Relaxed point defects in CuGe12Si16P3 (P1)

Each is one defect in a periodic cell, named by the atoms that it adds and removes. Nearby atoms may have rearranged, and its site needn't be the most stable one. Unless it was free, the lattice is the bulk crystal's, which may come from another functional.

One interstitial H atom (Cu2Ge24HP6Si32, charge +1), loosely relaxed in r2SCAN:
65
Lattice="-3.3647 9.7083 0.0005 -5.6036 1.1777 10.145 7.8337 1.1761 10.1457" pbc="T T T"
Si -2.346 5.448 0.946
H -3.346 9.415 1.431
Ge -1.209 5.797 3.036
Ge -1.3 8.189 3.505
Si -3.6 8.859 3.773
Si -0.149 1.484 4.033
Ge -2.399 2.27 4.282
Si -2.359 4.626 4.79
Ge 2.118 5.426 4.932
Si -4.638 7.74 5.511
Si -0.109 8.538 5.573
Si 3.19 1.111 6.047
Ge 0.922 1.833 6.133
Ge 0.952 4.197 6.684
Si -1.278 4.999 6.858
Ge -1.293 7.377 7.336
Si -3.544 8.202 7.514
Si 3.148 8.159 7.462
Ge -2.313 1.409 8.104
Ge 4.35 1.405 8.123
Ge -3.338 10.482 8.132
Ge -2.368 3.808 8.635
Ge 4.334 3.808 8.637
Ge -4.676 4.641 8.814
Ge 2.015 4.603 8.848
Ge -4.598 7.03 9.289
Ge 2.085 7.011 9.252
P -6.853 7.826 9.435
P -0.158 7.834 9.457
P -6.876 10.062 9.885
P -0.213 10.086 9.913
Cu 1.103 1.192 10.153
P -5.741 3.437 10.511
P 0.969 3.404 10.566
Si 5.563 4.286 10.637
Si -1.164 4.271 10.657
Si -1.269 6.616 11.103
Si 3.26 7.394 11.3
Si -3.489 7.419 11.367
Si -3.431 9.728 11.705
Si 3.23 9.667 11.839
Si -5.664 10.408 11.846
Si 1.025 10.472 11.827
Si -2.388 3.057 12.285
Si 4.335 3.106 12.289
Si -4.63 3.841 12.472
Si 2.098 3.891 12.492
Si -4.571 6.136 12.997
Si 2.157 6.188 12.991
Ge -0.096 6.992 13.164
Ge -0.163 9.383 13.636
Si -2.463 10.089 13.79
Si 0.989 2.684 14.212
Ge -1.276 3.447 14.421
Si -1.241 5.808 14.922
Ge 3.231 6.596 15.089
Si -3.498 8.95 15.553
Si 0.992 9.71 15.731
Si 4.311 2.28 16.208
Ge 2.046 2.995 16.333
Ge 2.057 5.367 16.832
Si -0.176 6.165 16.996
Ge -0.194 8.54 17.476
Ge -2.305 11.596 18.272
Cu 2.207 2.347 20.217

One interstitial H atom (Cu2Ge24HP6Si32, charge -1), loosely relaxed in r2SCAN:
65
Lattice="-3.3647 9.7083 0.0005 -5.6036 1.1777 10.145 7.8337 1.1761 10.1457" pbc="T T T"
Ge -1.216 5.774 2.976
Ge -1.265 8.171 3.486
Si -3.56 8.874 3.658
Si -0.118 1.482 4.024
Ge -2.382 2.235 4.278
Si -2.342 4.612 4.752
Si -4.599 7.754 5.424
Si -0.1 8.548 5.568
Si 3.214 1.115 6.049
Ge 0.938 1.815 6.138
Ge 0.964 4.194 6.663
Si -1.246 5.061 6.798
Ge -1.287 7.415 7.319
Si 3.203 8.147 7.461
Si -3.568 8.172 7.485
Ge 4.408 1.354 8.122
Ge -2.275 1.481 8.094
Ge -3.336 10.446 8.127
Ge 4.359 3.762 8.632
Ge -2.311 3.873 8.562
Ge -4.661 4.603 8.82
Ge 2.044 4.603 8.821
Ge -4.671 6.989 9.251
Ge 2.124 7.011 9.26
P -6.908 7.79 9.426
P -0.138 7.814 9.446
P -0.168 10.052 9.929
P -6.868 10.722 10.056
Cu -2.228 10.872 10.136
Cu 7.688 1.225 10.154
H -3.359 2.398 10.33
P -5.78 3.443 10.548
P 0.993 3.388 10.53
Si -1.14 4.265 10.637
Si 5.531 4.268 10.666
Si 5.461 6.583 11.042
Si -1.263 6.607 11.091
Si -3.499 7.405 11.311
Si 3.251 7.399 11.337
Si -3.395 9.713 11.701
Si 3.302 9.695 11.72
Si 1.077 10.385 11.863
Si -5.587 10.485 11.93
Si 4.34 3.029 12.288
Si -2.337 3.101 12.346
Si 2.104 3.835 12.474
Si -4.609 3.855 12.475
Si -4.558 6.148 12.979
Si 2.162 6.136 12.977
Ge -0.087 6.969 13.166
Ge -0.161 9.356 13.662
Si -2.458 10.047 13.803
Si 0.991 2.654 14.175
Ge -1.244 3.49 14.456
Si -1.216 5.817 14.944
Ge -3.469 6.603 15.064
Ge 3.246 6.584 15.066
Si -3.494 8.941 15.579
Si 1.008 9.661 15.745
Si 4.341 2.243 16.214
Ge 2.075 2.973 16.272
Ge 2.087 5.338 16.819
Si -0.149 6.134 16.995
Ge -0.148 8.466 17.51
Ge -2.21 11.6 18.251

One interstitial F atom (Cu2FGe24P6Si32, charge +1), loosely relaxed in r2SCAN:
65
Lattice="-3.3647 9.7083 0.0005 -5.6036 1.1777 10.145 7.8337 1.1761 10.1457" pbc="T T T"
Cu -3.353 9.693 0.035
Si -2.306 5.409 0.922
Ge -1.191 5.787 3.022
Ge -1.17 8.18 3.493
Si -3.384 8.998 3.622
Si -0.093 1.559 4.039
Ge -2.385 2.249 4.276
Si -2.335 4.606 4.782
Ge 2.128 5.419 4.947
Si -4.563 7.79 5.356
Si -0.072 8.524 5.592
Si 3.197 1.097 6.041
Ge 0.919 1.803 6.178
Ge 0.954 4.164 6.687
Si -1.271 4.975 6.855
Ge -1.279 7.358 7.325
Si -3.538 8.173 7.438
Si 3.198 8.154 7.448
Ge -2.347 1.382 8.139
Ge 4.365 1.402 8.099
Ge -3.374 10.426 8.154
Ge -2.352 3.783 8.645
Ge 4.364 3.801 8.633
Ge -4.665 4.592 8.844
Ge 2.03 4.561 8.833
Ge 2.1 6.961 9.176
Ge -4.578 7.001 9.255
P -6.823 7.803 9.436
P -0.141 7.818 9.435
P -0.242 10.088 9.836
P -6.885 10.017 9.968
Cu 1.104 1.204 10.118
P -5.727 3.393 10.594
P 0.985 3.388 10.567
Si -1.138 4.266 10.652
Si 5.582 4.26 10.651
Si -1.25 6.608 11.091
Si 3.29 7.284 11.193
Si -3.456 7.443 11.328
Si -3.373 9.743 11.682
Si 0.937 10.508 11.736
Si 3.078 9.511 11.906
Si -5.585 10.411 11.85
Si -2.353 3.064 12.289
Si 4.323 3.105 12.282
Si -4.573 3.903 12.497
Si 2.092 3.867 12.516
Si -4.531 6.189 12.979
Si 2.163 6.156 12.972
Ge -0.098 6.981 13.159
F 2.283 8.71 13.286
Ge -0.195 9.392 13.621
Si -2.48 10.084 13.793
Si 0.983 2.664 14.256
Ge -1.273 3.45 14.432
Si -1.233 5.806 14.925
Ge 3.269 6.599 15.066
Si -3.471 8.941 15.559
Si 1.031 9.712 15.697
Si 4.323 2.264 16.22
Ge 2.069 2.99 16.382
Ge 2.09 5.372 16.837
Si -0.147 6.164 16.993
Ge -0.138 8.542 17.461
Ge -2.307 11.563 18.356

One interstitial F atom (Cu4FGe48P12Si64, charge -1), loosely relaxed in r2SCAN:
129
Lattice="10.0726 9.7067 0.0012 -4.4798 8.5314 -10.1448 -2.2496 10.8852 10.1458" pbc="T T T"
Si 4.437 17.079 -8.59
Si -1.259 10.41 -8.009
Si -3.489 11.213 -7.825
Si 3.287 13.496 -7.307
Ge 1.041 14.32 -7.131
Ge -2.379 6.998 -6.653
Ge 0.974 16.719 -6.665
Si 5.408 17.415 -6.499
Si 2.127 10.018 -6.11
Si 5.482 19.722 -6.116
Ge -0.136 10.788 -5.88
Ge 3.225 20.5 -5.872
Si -0.107 13.145 -5.367
Si 6.595 13.15 -5.362
Ge -2.347 13.963 -5.21
Ge 4.359 13.954 -5.21
Si -2.348 16.305 -4.706
Si 4.382 16.296 -4.724
Si -1.194 7.338 -4.583
Si 2.169 17.067 -4.605
Si -1.267 9.61 -4.105
Si 2.091 19.336 -4.099
Ge -3.532 10.352 -4.013
Ge 3.18 10.352 -4.003
Ge -0.183 20.053 -4.009
Ge -3.499 12.717 -3.45
Ge 3.206 12.716 -3.454
Si 0.971 13.513 -3.299
Si 7.691 13.507 -3.296
Si 4.333 23.228 -3.302
Ge 0.984 15.918 -2.856
Ge -2.389 6.179 -2.826
Ge -5.772 15.899 -2.82
Si 2.075 7 -2.679
Si -1.293 16.724 -2.673
Si 5.433 16.714 -2.681
Ge 2.26 9.267 -2.015
Ge -0.089 9.898 -2.042
Ge 6.627 9.923 -2.037
Ge -1.102 18.99 -2.013
Ge 5.625 18.987 -2.018
Ge -3.452 19.627 -2.024
Ge 3.281 19.641 -2.035
Ge -0.097 12.28 -1.491
Ge 6.594 12.332 -1.501
Ge 3.244 22.042 -1.516
Ge 0.93 3.441 -1.312
Ge -2.419 13.147 -1.304
Ge 4.273 13.162 -1.3
Ge 0.921 22.856 -1.317
Ge 1.006 5.838 -0.875
Ge 4.371 15.571 -0.87
Ge 0.995 25.253 -0.876
F -0.001 14.807 -0.828
Ge -2.355 15.565 -0.834
P -1.251 6.647 -0.708
P 5.471 6.645 -0.718
P -4.636 16.362 -0.712
P 2.155 16.423 -0.73
P -1.289 8.882 -0.231
P 5.437 8.882 -0.235
P -4.665 18.603 -0.226
P 2.092 18.627 -0.229
Cu -3.351 9.701 -0.002
Cu 3.376 9.68 -0.009
Cu 0.009 19.405 -0.001
P -0.125 2.216 0.388
P -3.493 11.919 0.382
P 3.259 11.886 0.4
P -0.131 21.622 0.386
Si 7.819 12.798 0.512
Si -2.261 22.503 0.501
Si 4.454 22.504 0.506
Si 1.129 12.719 0.551
Si 0.868 15.092 0.769
Si 4.36 5.427 0.942
Si 4.334 24.844 0.941
Si 7.71 15.138 0.951
Si 2.138 6.241 1.198
Si 5.491 15.948 1.209
Si 2.118 25.657 1.202
Si -1.279 15.992 1.286
Si 2.196 8.546 1.558
Si -1.177 18.289 1.581
Si 5.555 18.256 1.562
Si -0.045 9.208 1.704
Si 6.684 9.227 1.69
Si -3.411 18.945 1.7
Si 3.324 18.943 1.704
Si 6.586 11.582 2.145
Si 3.218 21.294 2.142
Si -0.139 11.547 2.158
Si -2.371 12.387 2.314
Si 4.357 12.384 2.326
Si 0.983 22.092 2.321
Si 1.056 4.968 2.843
Si 4.379 14.678 2.832
Si -2.343 14.676 2.871
Ge 2.109 15.479 2.88
Ge -1.193 5.784 3.018
Ge -4.583 15.488 3.019
Ge -1.274 8.173 3.497
Ge 2.087 17.858 3.473
Si 3.158 8.884 3.651
Si -0.191 18.603 3.66
Si 6.512 18.595 3.654
Si 3.242 11.189 4.029
Si 6.592 20.904 4.026
Ge 0.982 11.967 4.276
Ge 4.33 21.677 4.273
Si 1.026 14.341 4.727
Si 7.723 14.326 4.776
Ge -1.224 15.124 4.937
Ge 5.48 15.135 4.911
Si -1.224 17.466 5.427
Si 5.478 17.47 5.426
Si -0.091 8.525 5.57
Si 3.256 18.222 5.552
Si 3.195 20.498 6.044
Si -0.151 10.802 6.052
Ge -2.424 11.522 6.134
Ge -2.388 13.888 6.688
Ge 4.335 13.89 6.673
Si 2.089 14.677 6.82
Ge 2.076 17.05 7.312
Si 6.525 17.896 7.464
Ge 6.725 20.166 8.131
Ge 1.001 13.504 8.628
Cu -2.245 10.889 10.139

One interstitial Zn atom (Cu2Ge24P6Si32Zn, charge +2), loosely relaxed in r2SCAN:
65
Lattice="-3.3647 9.7083 0.0005 -5.6036 1.1777 10.145 7.8337 1.1761 10.1457" pbc="T T T"
Si -2.357 5.444 0.924
Zn -2.375 9.934 2.019
Ge -1.215 5.767 3.008
Ge -1.285 8.135 3.547
Si -3.676 8.792 3.784
Si -0.146 1.474 4.054
Ge -2.404 2.26 4.253
Si -2.345 4.613 4.784
Si -4.656 7.691 5.557
Si -0.08 8.546 5.59
Si 3.22 1.113 6.045
Ge 0.964 1.838 6.138
Ge 0.968 4.199 6.684
Si -1.259 4.997 6.842
Ge -1.272 7.37 7.338
Si -3.517 8.204 7.52
Si 3.167 8.172 7.487
Ge -2.281 1.42 8.067
Ge 4.379 1.402 8.129
Ge -3.316 10.483 8.121
Ge -2.351 3.811 8.615
Ge 4.349 3.802 8.626
Ge 2.037 4.597 8.844
Ge -4.653 4.65 8.79
Ge -4.58 7.033 9.283
Ge 2.103 6.999 9.258
P -6.84 7.808 9.417
P -0.135 7.824 9.449
P -6.837 10.047 9.839
P -0.176 10.069 9.91
Cu 1.143 1.195 10.126
P -5.725 3.476 10.499
P 0.992 3.399 10.561
Si -1.132 4.274 10.625
Si 5.561 4.284 10.627
Si -1.238 6.606 11.092
Si -3.455 7.403 11.35
Si 3.257 7.409 11.313
Si -3.337 9.702 11.702
Si 3.289 9.705 11.742
Si -5.567 10.384 11.785
Si 1.062 10.434 11.831
Si -2.343 3.076 12.268
Si 4.345 3.076 12.265
Si -4.609 3.926 12.472
Si 2.121 3.885 12.487
Si -4.543 6.203 13.03
Si 2.173 6.178 12.981
Ge -0.077 6.981 13.157
Ge -0.136 9.366 13.635
Si -2.419 10.086 13.806
Si 1.014 2.681 14.197
Ge -1.251 3.442 14.422
Si -1.222 5.805 14.911
Ge -3.452 6.624 15.108
Ge 3.242 6.565 15.08
Si -3.468 8.968 15.567
Si 0.994 9.694 15.733
Si 4.33 2.268 16.188
Ge 2.064 2.982 16.323
Ge 2.069 5.348 16.823
Si -0.159 6.153 16.986
Ge -0.19 8.526 17.47
Ge -2.27 11.612 18.279
Cu 2.234 2.363 20.23

One interstitial Zn atom (Cu2Ge24P6Si32Zn, charge +1, atomic moments summing to 0.4 μB), loosely relaxed in r2SCAN:
65
Lattice="-3.3647 9.7083 0.0005 -5.6036 1.1777 10.145 7.8337 1.1761 10.1457" pbc="T T T"
Si -2.352 5.45 0.917
Zn 0.98 0.23 1.993
Ge -1.213 5.77 3.012
Ge -1.274 8.136 3.559
Si -3.661 8.803 3.783
Si -0.139 1.484 4.049
Ge -2.406 2.257 4.261
Si -2.339 4.606 4.784
Si -4.655 7.693 5.544
Si -0.08 8.533 5.601
Si 3.224 1.109 6.049
Ge 0.964 1.833 6.139
Ge 0.973 4.198 6.681
Si -1.26 4.986 6.837
Ge -1.263 7.347 7.333
Si -3.509 8.185 7.507
Si 3.168 8.161 7.476
Ge -2.287 1.403 8.084
Ge 4.38 1.405 8.134
Ge -3.315 10.465 8.12
Ge -2.34 3.801 8.622
Ge 4.347 3.803 8.622
Ge -4.648 4.643 8.792
Ge 2.036 4.611 8.842
Ge -4.578 7.026 9.279
Ge 2.091 7.012 9.26
P -6.84 7.808 9.4
P -0.152 7.834 9.455
P -6.845 10.048 9.868
P -0.164 10.093 9.929
Cu 1.14 1.193 10.128
P -5.729 3.47 10.499
P 0.991 3.399 10.553
Si -1.128 4.284 10.64
Si 5.56 4.288 10.626
Si -1.238 6.606 11.095
Si -3.457 7.413 11.346
Si 3.257 7.416 11.311
Si -3.363 9.717 11.699
Si 3.286 9.711 11.748
Si -5.593 10.416 11.824
Si 1.067 10.455 11.838
Si -2.331 3.087 12.285
Si 4.352 3.081 12.27
Si -4.598 3.922 12.468
Si 2.121 3.88 12.478
Si -4.543 6.204 13.018
Si 2.173 6.174 12.976
Ge -0.077 6.98 13.157
Ge -0.137 9.372 13.631
Si -2.425 10.081 13.799
Si 1.017 2.681 14.191
Ge -1.243 3.455 14.429
Si -1.216 5.804 14.914
Ge -3.451 6.616 15.095
Ge 3.244 6.563 15.076
Si -3.469 8.958 15.563
Si 0.99 9.687 15.736
Si 4.334 2.259 16.199
Ge 2.07 2.985 16.312
Ge 2.063 5.351 16.822
Si -0.172 6.153 16.985
Ge -0.187 8.509 17.475
Ge -2.269 11.604 18.255
Cu 2.212 2.355 20.213

One interstitial Mg atom (Cu2Ge24MgP6Si32, charge +2), loosely relaxed in r2SCAN:
65
Lattice="-3.3647 9.7083 0.0005 -5.6036 1.1777 10.145 7.8337 1.1761 10.1457" pbc="T T T"
Cu -3.349 9.709 0.021
Si -2.367 5.434 0.961
Ge -1.201 5.797 3.029
Ge -1.281 8.185 3.5
Si -3.567 8.883 3.653
Si -0.151 1.49 3.935
Ge -2.383 2.272 4.274
Si -2.353 4.626 4.778
Si -4.603 7.768 5.421
Si -0.106 8.499 5.575
Si 3.227 1.073 6.025
Ge 0.864 1.779 6.042
Ge 0.938 4.222 6.657
Si -1.299 4.987 6.86
Ge -1.292 7.364 7.339
Si 3.201 8.198 7.44
Si -3.555 8.14 7.475
Ge 4.556 1.329 8.119
Ge -2.375 1.406 8.14
Ge -3.437 10.408 8.102
Mg 2.103 2.22 8.284
Ge -2.378 3.802 8.643
Ge 4.404 3.831 8.646
Ge -4.691 4.608 8.827
Ge 2.043 4.772 8.864
Ge -4.618 7.001 9.273
Ge 2.13 7.15 9.279
P -6.861 7.823 9.463
P -0.156 7.821 9.458
P -0.153 10.049 9.946
P -6.905 10.063 9.934
Cu -2.289 10.847 10.187
P -5.731 3.395 10.531
P 0.988 3.431 10.546
Si -1.162 4.267 10.651
Si 5.584 4.267 10.679
Si -1.255 6.605 11.115
Si -3.479 7.401 11.336
Si 3.251 7.423 11.365
Si -3.431 9.694 11.738
Si 3.311 9.722 11.71
Si -5.653 10.401 11.853
Si 1.085 10.407 11.886
Si -2.372 3.046 12.283
Si 4.345 3.054 12.293
Si -4.595 3.869 12.443
Si 2.117 3.849 12.489
Si -4.562 6.15 12.982
Si 2.156 6.145 12.985
Ge -0.085 6.974 13.177
Ge -0.162 9.361 13.661
Si -2.45 10.055 13.81
Si 0.989 2.655 14.166
Ge -1.259 3.444 14.408
Si -1.231 5.793 14.925
Ge -3.467 6.599 15.058
Ge 3.242 6.609 15.064
Si -3.493 8.934 15.57
Si 1.022 9.699 15.728
Si 4.342 2.271 16.19
Ge 2.09 3.03 16.236
Ge 2.09 5.379 16.813
Si -0.141 6.169 16.979
Ge -0.152 8.538 17.488
Ge -2.073 11.632 18.239

One interstitial Mg atom (Cu2Ge24MgP6Si32), loosely relaxed in r2SCAN:
65
Lattice="-3.3647 9.7083 0.0005 -5.6036 1.1777 10.145 7.8337 1.1761 10.1457" pbc="T T T"
Si 0.979 2.648 2.349
Ge -1.206 5.773 3.025
Ge -1.273 8.146 3.529
Si -3.559 8.871 3.667
Si -0.146 1.477 4.052
Ge -2.386 2.317 4.304
Si -2.329 4.628 4.801
Ge 2.132 5.394 4.94
Si -4.593 7.77 5.447
Si -0.104 8.472 5.605
Si 3.217 1.051 6.083
Ge 0.956 1.788 6.14
Ge 0.974 4.15 6.687
Si -1.266 4.925 6.839
Ge -1.291 7.241 7.32
Si -3.511 8.155 7.486
Si 3.158 8.177 7.496
Ge -2.305 1.324 8.112
Ge 4.444 1.464 8.1
Ge -3.302 10.428 8.141
Ge 4.432 3.856 8.543
Ge -2.37 3.729 8.616
Ge -4.677 4.582 8.831
Ge 2.093 4.572 8.816
Ge 2.111 6.941 9.256
Ge -4.602 6.994 9.259
P -0.189 7.502 9.39
P -6.862 7.799 9.446
P -6.899 10.038 9.909
P 3.345 1.497 10.144
Cu -8.94 10.882 10.149
Cu 1.003 1.32 10.185
P -5.729 3.387 10.548
P 0.939 3.507 10.577
Si 5.572 4.251 10.627
Si -1.235 4.138 10.68
Mg -1.024 9.132 11.012
Si -1.3 6.401 11.052
Si 5.461 6.585 11.093
Si -3.485 7.377 11.345
Si 3.23 7.394 11.328
Si -3.467 9.716 11.75
Si 3.358 9.7 11.708
Si -5.704 10.365 11.852
Si 1.202 10.54 11.947
Si -2.409 2.977 12.329
Si 4.363 3.11 12.329
Si 2.109 3.857 12.505
Si -4.56 6.125 13.005
Si 2.175 6.145 13.002
Ge -0.101 6.901 13.113
Ge -0.132 9.335 13.656
Si -2.455 10.048 13.839
Si 0.999 2.659 14.196
Ge -1.271 3.394 14.443
Si -1.235 5.775 14.903
Ge 3.261 6.608 15.088
Si -3.486 8.912 15.595
Si 1.036 9.724 15.736
Si 4.325 2.288 16.183
Ge 2.051 2.987 16.311
Ge 2.079 5.371 16.815
Si -0.125 6.249 16.927
Ge -0.169 8.594 17.463
Ge -2.222 11.619 18.3

One interstitial Mg atom (Cu2Ge24MgP6Si32, charge +1, atomic moments summing to 0.4 μB), loosely relaxed in r2SCAN:
65
Lattice="-3.3647 9.7083 0.0005 -5.6036 1.1777 10.145 7.8337 1.1761 10.1457" pbc="T T T"
Si -2.375 5.442 0.955
Ge -1.207 5.796 3.029
Ge -1.275 8.185 3.511
Si -3.562 8.882 3.661
Si -0.155 1.489 3.947
Ge -2.392 2.284 4.269
Si -2.355 4.612 4.769
Si -4.608 7.768 5.424
Si -0.112 8.471 5.591
Si 3.241 1.055 6.046
Ge 0.886 1.766 6.049
Ge 0.935 4.208 6.655
Si -1.314 4.94 6.821
Ge -1.277 7.267 7.319
Si -3.522 8.107 7.459
Si 3.184 8.194 7.453
Ge -2.352 1.391 8.135
Ge -3.409 10.377 8.104
Ge 4.555 1.355 8.152
Mg 2.102 2.231 8.318
Ge -2.37 3.788 8.64
Ge 4.394 3.852 8.636
Ge -4.684 4.604 8.825
Ge 2.021 4.795 8.865
Ge -4.603 6.999 9.269
Ge 2.069 7.169 9.287
P -0.216 7.852 9.425
P -6.857 7.817 9.454
P -6.897 10.057 9.929
P -0.102 10.131 10.01
Cu -2.284 10.843 10.204
Cu -8.947 10.883 10.162
P -5.735 3.393 10.527
P 0.976 3.437 10.546
Si -1.172 4.27 10.661
Si 5.579 4.274 10.673
Si -1.246 6.599 11.081
Si -3.467 7.394 11.335
Si 3.237 7.434 11.354
Si -3.433 9.688 11.742
Si 3.315 9.733 11.721
Si -5.659 10.394 11.854
Si 1.109 10.473 11.907
Si -2.377 3.035 12.283
Si 4.352 3.074 12.303
Si -4.602 3.863 12.446
Si 2.115 3.85 12.485
Si -4.565 6.149 12.978
Si 2.153 6.148 12.98
Ge -0.091 6.974 13.149
Ge -0.15 9.369 13.647
Si -2.443 10.05 13.811
Si 0.99 2.653 14.166
Ge -1.263 3.439 14.414
Si -1.227 5.799 14.914
Ge -3.468 6.593 15.057
Ge 3.243 6.609 15.06
Si -3.491 8.931 15.572
Si 1.017 9.709 15.722
Si 4.348 2.277 16.188
Ge 2.092 3.03 16.24
Ge 2.085 5.383 16.812
Si -0.147 6.187 16.973
Ge -0.158 8.551 17.484
Ge -2.082 11.633 18.239

One interstitial N atom (Cu2Ge24NP6Si32, charge -3), loosely relaxed in r2SCAN:
65
Lattice="-3.3647 9.7083 0.0005 -5.6036 1.1777 10.145 7.8337 1.1761 10.1457" pbc="T T T"
Si -2.327 5.45 0.972
Si 0.871 2.622 2.305
Ge -1.008 5.764 2.995
Ge -1.253 8.182 3.462
Si -3.551 8.871 3.664
Si -0.163 1.467 4.036
Ge -2.394 2.278 4.294
Si -2.298 4.661 4.739
Ge 2.059 5.47 5.027
Si -4.599 7.76 5.417
Si -0.134 8.515 5.574
Si 3.208 1.066 6.104
Ge 0.945 1.835 6.127
Ge 0.933 4.194 6.735
Si -1.293 4.994 6.858
Ge -1.251 7.364 7.372
Si -3.526 8.171 7.452
Si 3.192 8.2 7.468
Ge -2.32 1.372 8.135
Ge 4.403 1.42 8.149
Ge -3.331 10.448 8.113
Ge -2.361 3.777 8.626
Ge 4.386 3.848 8.58
Ge -4.688 4.62 8.836
Ge 2.075 4.636 8.836
Ge -4.622 7.046 9.247
Ge 2.098 7.055 9.247
P -6.871 7.828 9.418
P -0.15 7.806 9.509
P -0.137 10.047 9.904
P -6.864 10.073 9.954
Cu -8.949 10.86 10.132
Cu -2.2 10.857 10.118
P -5.79 3.375 10.503
P 1.053 3.364 10.511
Si -1.067 4.19 10.59
Si 5.549 4.289 10.628
Si 3.28 7.413 11.311
Si -3.536 7.539 11.298
Si -1.51 6.325 11.487
Si 3.324 9.716 11.714
Si -3.461 9.811 11.697
Si 1.092 10.412 11.833
Si -5.675 10.591 11.868
Si 4.358 3.062 12.28
Si -2.383 3.45 12.385
Si 2.119 3.841 12.477
N -2.375 5.368 12.836
Si -4.164 6.017 12.946
Si 2.232 6.146 12.973
Ge 0.028 6.997 13.172
Ge -0.126 9.369 13.636
Si -2.439 10.033 13.788
Si 1.049 2.624 14.198
Ge -1.204 3.312 14.498
Si -1.454 5.692 14.527
Ge 3.28 6.585 15.078
Si -3.505 8.98 15.599
Si 1.018 9.707 15.725
Si 4.328 2.273 16.222
Ge 2.077 3.014 16.307
Ge 2.037 5.399 16.82
Si -0.243 6.149 16.812
Ge -0.176 8.493 17.446
Ge -2.224 11.642 18.271

One interstitial N atom (Cu2Ge24NP6Si32, charge -1), loosely relaxed in r2SCAN:
65
Lattice="-3.3647 9.7083 0.0005 -5.6036 1.1777 10.145 7.8337 1.1761 10.1457" pbc="T T T"
Si -2.339 5.455 0.977
Ge -1.194 5.732 3.061
Ge -1.241 8.143 3.509
Si -3.53 8.854 3.604
Si -0.1 1.448 3.991
Ge -2.402 2.083 4.277
Si -2.304 4.482 4.779
Si -4.551 7.709 5.364
Si -0.054 8.53 5.566
Si 3.247 1.108 6.029
Ge 0.969 1.805 6.093
Ge 0.993 4.18 6.644
Si -1.249 4.963 6.827
Ge -1.284 7.355 7.288
Si -3.542 8.176 7.424
Si 3.032 8.319 7.554
Ge -2.319 1.349 8.093
Ge 4.358 1.584 8.096
Ge -3.323 10.453 8.087
Ge 4.478 4.131 8.459
Ge -2.353 3.774 8.587
Ge -4.671 4.627 8.793
Ge 2.075 4.687 8.773
Ge -4.62 7.041 9.231
Ge 1.984 7.077 9.27
P -0.223 7.839 9.418
P -6.812 7.98 9.607
P -0.176 10.136 9.855
P -6.822 10.176 9.999
Cu -5.557 1.214 10.122
Cu 1.117 1.198 10.109
P -5.708 3.429 10.52
P 1.032 3.418 10.474
Si -1.129 4.234 10.598
Si 5.608 4.321 10.605
Si -1.287 6.582 11.008
Si -3.486 7.411 11.302
Si 3.249 7.413 11.303
Si -3.371 9.72 11.684
Si 3.339 9.716 11.652
Si 1.095 10.389 11.767
Si -5.588 10.422 11.9
Si 4.378 3.027 12.218
Si -2.339 3.046 12.282
Si 2.144 3.831 12.427
Si -4.582 3.859 12.462
Si 2.191 6.125 12.94
Si -4.535 6.157 12.976
Ge -0.078 6.939 13.034
Ge -0.114 9.325 13.549
Si -2.4 10.029 13.774
Si 1.035 2.633 14.123
Ge -1.224 3.406 14.374
Si -1.204 5.75 14.774
Ge 3.336 6.543 15.014
Ge -3.425 6.606 15.058
Si -3.427 8.953 15.584
Si 0.994 9.318 15.686
Si 4.284 1.968 16.227
Ge 2.09 2.91 16.246
Si 0.074 6.291 16.619
Ge 2.195 5.28 16.745
N 0.306 8.027 16.656
Ge -0.624 8.264 18.326
Ge -2.282 11.76 18.28

One interstitial N atom (Cu2Ge24NP6Si32, charge -2, atomic moments summing to 0.4 μB), loosely relaxed in r2SCAN:
65
Lattice="-3.3647 9.7083 0.0005 -5.6036 1.1777 10.145 7.8337 1.1761 10.1457" pbc="T T T"
Si -2.347 5.464 0.964
Ge -1.203 5.726 3.062
Ge -1.239 8.136 3.516
Si -3.527 8.854 3.609
Si -0.111 1.45 4.002
Ge -2.419 2.091 4.287
Si -2.302 4.47 4.784
Si -4.554 7.705 5.364
Si -0.06 8.508 5.574
Si 3.26 1.095 6.042
Ge 0.982 1.802 6.097
Ge 0.994 4.177 6.649
Si -1.253 4.946 6.806
Ge -1.271 7.299 7.284
Si -3.519 8.155 7.412
Si 3.009 8.31 7.557
Ge -2.302 1.338 8.092
Ge 4.375 1.627 8.104
Ge -3.302 10.431 8.09
Ge 4.477 4.15 8.441
Ge -2.346 3.766 8.583
Ge -4.669 4.626 8.792
Ge 2.069 4.709 8.78
Ge -4.612 7.046 9.23
Ge 1.924 7.096 9.275
P -0.288 7.855 9.42
P -6.812 7.988 9.6
P -0.118 10.223 9.878
P -6.813 10.179 10.003
Cu -5.554 1.211 10.114
Cu 1.133 1.201 10.113
P -5.714 3.428 10.52
P 1.023 3.42 10.473
Si -1.142 4.218 10.616
Si 5.602 4.325 10.6
Si -1.29 6.546 10.998
Si -3.477 7.401 11.303
Si 3.232 7.422 11.29
Si -3.366 9.715 11.68
Si 3.344 9.725 11.658
Si 1.117 10.44 11.773
Si -5.591 10.41 11.907
Si 4.391 3.043 12.225
Si -2.344 3.025 12.288
Si 2.148 3.829 12.418
Si -4.588 3.85 12.466
Si 2.192 6.124 12.936
Si -4.541 6.153 12.972
Ge -0.079 6.939 13.013
Ge -0.098 9.332 13.539
Si -2.392 10.026 13.771
Si 1.042 2.633 14.123
Ge -1.223 3.401 14.378
Si -1.2 5.753 14.76
Ge 3.337 6.538 15.012
Ge -3.425 6.6 15.054
Si -3.43 8.951 15.58
Si 0.993 9.32 15.689
Si 4.292 1.962 16.233
Ge 2.098 2.906 16.25
Si 0.06 6.301 16.611
Ge 2.185 5.281 16.743
N 0.3 8.036 16.664
Ge -0.641 8.262 18.334
Ge -2.284 11.754 18.273
